Relaxed point defects in TiO2 (I4/m)

Each is one defect in a periodic cell, named by the atoms that it adds and removes. Nearby atoms may have rearranged, and its site needn't be the most stable one. Unless it was free, the lattice is the bulk crystal's, which may come from another functional.

One O vacancy (O95Ti48, charge +2), relaxed in r2SCAN:
143
Lattice="10.1945 0 -8.8783 0 -10.1945 -8.8783 0 10.1945 -8.8783" pbc="T T T"
Ti 8.681 -3.322 -22.196
O 6.732 -0.406 -22.186
Ti 6.829 1.484 -22.199
O 9.764 3.444 -22.181
O 8.531 -4.678 -20.721
O 8.575 -2.121 -20.712
Ti 6.56 -1.754 -20.715
O 8.073 1.595 -20.732
O 5.49 1.698 -20.678
Ti 8.407 3.659 -20.716
Ti 6.924 1.454 -19.266
O 9.835 -6.769 -19.23
Ti 8.683 -3.343 -19.233
O 6.671 -2.978 -19.241
Ti 3.315 -1.496 -19.23
O 6.752 -0.425 -19.23
O 3.412 0.413 -19.215
O 9.767 3.444 -19.239
O 7.222 3.502 -19.236
Ti 8.709 6.879 -19.238
Ti 8.487 -6.578 -17.756
O 8.534 -4.684 -17.757
O 8.573 -2.132 -17.756
Ti 6.549 -1.776 -17.757
O 4.66 -1.668 -17.757
O 2.1 -1.597 -17.757
Ti 3.807 1.642 -17.756
O 8.092 1.595 -17.757
O 5.582 1.686 -17.756
Ti 8.426 3.649 -17.757
O 8.517 5.534 -17.757
O 8.583 8.086 -17.756
O 3.296 2.901 -16.412
O 9.835 -6.768 -16.284
O 7.271 -6.699 -16.286
O 2.953 -3.498 -16.276
Ti 8.682 -3.343 -16.281
O 6.671 -2.978 -16.272
Ti 3.315 -1.495 -16.283
O 6.753 -0.425 -16.282
O 3.409 0.414 -16.3
O 9.767 3.445 -16.274
O 7.222 3.501 -16.278
Ti 8.709 6.879 -16.276
O 6.674 7.236 -16.278
Ti 6.927 1.452 -16.249
O 8.066 -8.6 -14.78
O 5.523 -8.513 -14.802
Ti 8.444 -6.572 -14.791
O 8.53 -4.678 -14.793
Ti 1.748 -3.625 -14.797
O 8.575 -2.122 -14.801
Ti 6.56 -1.754 -14.798
O 4.66 -1.655 -14.803
O 2.114 -1.574 -14.806
O 8.073 1.595 -14.78
O 5.49 1.696 -14.835
Ti 3.585 1.769 -14.783
O 1.574 2.209 -14.792
Ti 8.407 3.66 -14.797
O 8.511 5.536 -14.798
O 8.573 8.085 -14.798
Ti 6.552 8.449 -14.8
O 1.667 4.771 -14.703
Ti 3.346 -1.451 -13.351
O 3.5 -7.212 -13.311
O 7.218 -6.684 -13.324
O 0.393 -3.383 -13.33
O 2.939 -3.446 -13.311
Ti 8.68 -3.324 -13.317
O 6.675 -2.961 -13.315
O 6.734 -0.406 -13.326
O 3.419 0.451 -13.347
Ti 6.83 1.483 -13.314
O 3.499 2.982 -13.323
O 9.764 3.444 -13.334
O 7.218 3.511 -13.311
O 2.939 6.748 -13.322
O 6.675 7.234 -13.32
Ti 1.441 3.309 -13.239
Ti 3.582 -8.427 -11.851
O 1.666 -5.423 -11.93
Ti 1.683 -3.422 -11.852
O 8.066 1.595 -11.854
O 1.574 -7.986 -11.844
O 8.511 -4.659 -11.837
O 8.573 -2.11 -11.837
Ti 6.553 -1.746 -11.834
O 4.657 -1.645 -11.844
O 2.102 -1.532 -11.84
O 5.523 1.682 -11.832
Ti 3.651 1.792 -11.826
O 1.594 2.115 -11.815
Ti 8.441 3.624 -11.844
O 1.651 4.682 -11.821
Ti 1.748 6.569 -11.838
O 4.66 8.538 -11.833
O 2.113 8.62 -11.829
Ti 1.505 -6.552 -10.547
O 2.936 -3.461 -10.368
O 0.396 -3.417 -10.353
O 6.674 -2.959 -10.357
Ti 3.358 -1.429 -10.354
O 6.752 -0.411 -10.358
O 3.453 0.447 -10.358
Ti 6.89 1.472 -10.354
O 3.506 2.996 -10.362
O 2.953 6.696 -10.358
O 0.404 6.775 -10.359
Ti 1.448 3.346 -10.332
O 7.271 3.496 -10.349
O 3.292 -7.294 -10.219
O 1.658 -5.551 -8.878
Ti 1.773 -3.559 -8.878
Ti 6.567 -1.756 -8.878
O 2.119 -1.572 -8.879
O 4.663 -1.646 -8.879
O 8.101 1.581 -8.878
O 5.542 1.691 -8.878
Ti 3.665 1.806 -8.877
O 1.603 2.131 -8.878
O 1.647 4.684 -8.878
Ti 1.73 6.579 -8.878
O 2.936 -3.461 -7.388
O 0.395 -3.418 -7.403
Ti 3.358 -1.429 -7.403
O 6.752 -0.41 -7.397
O 3.452 0.447 -7.4
Ti 6.89 1.472 -7.403
O 3.507 2.996 -7.393
Ti 1.448 3.346 -7.424
O 0.404 6.775 -7.396
Ti 1.507 -6.553 -7.207
Ti 1.681 -3.421 -5.905
O 4.656 -1.645 -5.914
O 2.102 -1.533 -5.918
Ti 3.65 1.793 -5.928
O 1.593 2.116 -5.942
O 1.651 4.683 -5.934
Ti 1.44 3.309 -4.517
O 0.392 -3.384 -4.427
Ti 3.346 -1.453 -4.405
O 3.419 0.451 -4.41

One Ti vacancy (O96Ti47, charge -4), relaxed in r2SCAN:
143
Lattice="10.1945 0 -8.8783 0 -10.1945 -8.8783 0 10.1945 -8.8783" pbc="T T T"
Ti 8.748 -3.321 -22.204
O 6.782 -0.405 -22.207
Ti 6.909 1.501 -22.156
O 9.787 3.437 -22.189
O 8.533 -4.647 -20.724
O 8.616 -2.106 -20.72
Ti 6.568 -1.735 -20.715
O 8.117 1.625 -20.735
O 5.565 1.711 -20.738
Ti 8.452 3.608 -20.737
O 3.439 0.38 -19.434
O 9.775 -6.698 -19.261
O 6.781 -0.403 -19.254
Ti 8.736 -3.312 -19.238
O 6.703 -2.946 -19.231
Ti 3.347 -1.37 -19.236
Ti 6.78 1.525 -19.168
O 9.8 3.446 -19.238
O 7.243 3.516 -19.234
Ti 8.753 6.85 -19.234
Ti 8.535 -6.565 -17.757
O 8.534 -4.65 -17.758
O 8.616 -2.098 -17.757
Ti 6.57 -1.714 -17.757
O 2.139 -1.578 -17.757
O 4.695 -1.615 -17.757
O 5.62 1.648 -17.756
O 8.133 1.622 -17.757
Ti 8.473 3.597 -17.757
O 8.548 5.522 -17.757
O 8.622 8.074 -17.757
O 7.239 -6.678 -16.282
O 9.775 -6.697 -16.253
O 2.988 -3.513 -16.273
Ti 8.736 -3.312 -16.277
O 6.703 -2.946 -16.282
Ti 3.348 -1.37 -16.278
O 6.781 -0.404 -16.259
Ti 6.78 1.525 -16.345
O 9.8 3.446 -16.277
O 7.244 3.516 -16.281
Ti 8.753 6.85 -16.28
O 6.711 7.235 -16.281
O 3.441 0.381 -16.082
O 3.47 3.161 -16.142
Ti 3.655 1.851 -14.948
O 8.105 -8.575 -14.804
O 5.551 -8.497 -14.814
Ti 8.477 -6.551 -14.833
O 8.532 -4.647 -14.791
Ti 1.804 -3.622 -14.8
O 8.616 -2.106 -14.794
O 4.698 -1.685 -14.77
Ti 6.568 -1.735 -14.799
O 2.13 -1.603 -14.772
O 8.118 1.625 -14.777
O 5.565 1.711 -14.775
O 1.606 2.12 -14.785
Ti 8.453 3.609 -14.777
O 8.546 5.531 -14.798
O 8.621 8.083 -14.807
Ti 6.581 8.45 -14.799
O 1.626 4.708 -14.747
Ti 6.909 1.501 -13.358
O 3.503 -7.185 -13.342
O 7.237 -6.671 -13.318
O 2.988 -3.508 -13.306
O 0.433 -3.4 -13.323
Ti 8.747 -3.322 -13.311
O 6.712 -2.955 -13.309
Ti 3.339 -1.412 -13.323
O 6.783 -0.405 -13.306
O 3.466 0.429 -13.257
O 3.504 3.009 -13.293
Ti 1.498 3.325 -13.338
O 9.787 3.437 -13.325
O 7.237 3.523 -13.318
O 2.988 6.687 -13.328
O 6.712 7.24 -13.326
O 1.626 -5.486 -11.887
Ti 3.666 1.793 -11.889
O 4.698 8.51 -11.866
O 2.129 8.591 -11.864
O 1.606 -8.074 -11.85
O 8.546 -4.663 -11.839
Ti 1.779 -3.642 -11.844
O 8.621 -2.112 -11.828
O 4.699 -1.664 -11.823
Ti 6.581 -1.745 -11.836
O 2.143 -1.573 -11.83
O 8.105 1.619 -11.83
O 5.551 1.698 -11.821
O 1.609 2.126 -11.826
Ti 8.476 3.644 -11.802
O 1.679 4.684 -11.828
Ti 1.804 6.572 -11.835
Ti 3.654 -8.342 -11.687
O 3.469 -7.035 -10.492
O 2.98 -3.494 -10.358
O 0.427 -3.402 -10.356
O 6.711 -2.959 -10.355
Ti 3.351 -1.432 -10.365
O 6.791 -0.402 -10.353
Ti 6.884 1.508 -10.368
O 3.521 2.993 -10.353
Ti 1.499 3.342 -10.366
O 7.239 3.516 -10.354
O 2.988 6.682 -10.362
O 0.439 6.775 -10.357
Ti 1.612 -6.889 -10.301
O 3.458 0.433 -10.344
O 1.432 -8.006 -8.878
O 1.675 -5.478 -8.878
Ti 1.778 -3.608 -8.878
O 4.702 -1.662 -8.879
Ti 6.587 -1.744 -8.878
O 2.145 -1.574 -8.879
O 8.106 1.622 -8.878
O 5.545 1.691 -8.878
Ti 3.654 1.792 -8.879
O 1.615 2.131 -8.879
O 1.688 4.688 -8.878
Ti 1.81 6.58 -8.878
Ti 1.613 -6.888 -7.455
O 2.98 -3.494 -7.398
O 0.427 -3.402 -7.4
Ti 3.351 -1.432 -7.393
O 6.791 -0.401 -7.403
O 3.458 0.433 -7.415
Ti 6.884 1.508 -7.389
O 3.521 2.993 -7.404
Ti 1.499 3.343 -7.391
O 0.439 6.776 -7.399
Ti 1.779 -3.641 -5.912
O 4.699 -1.665 -5.935
O 2.143 -1.573 -5.927
Ti 3.666 1.793 -5.869
O 1.609 2.127 -5.932
O 1.679 4.684 -5.927
O 3.466 0.428 -4.502
O 0.433 -3.401 -4.433
Ti 3.338 -1.412 -4.435
Ti 1.498 3.325 -4.418
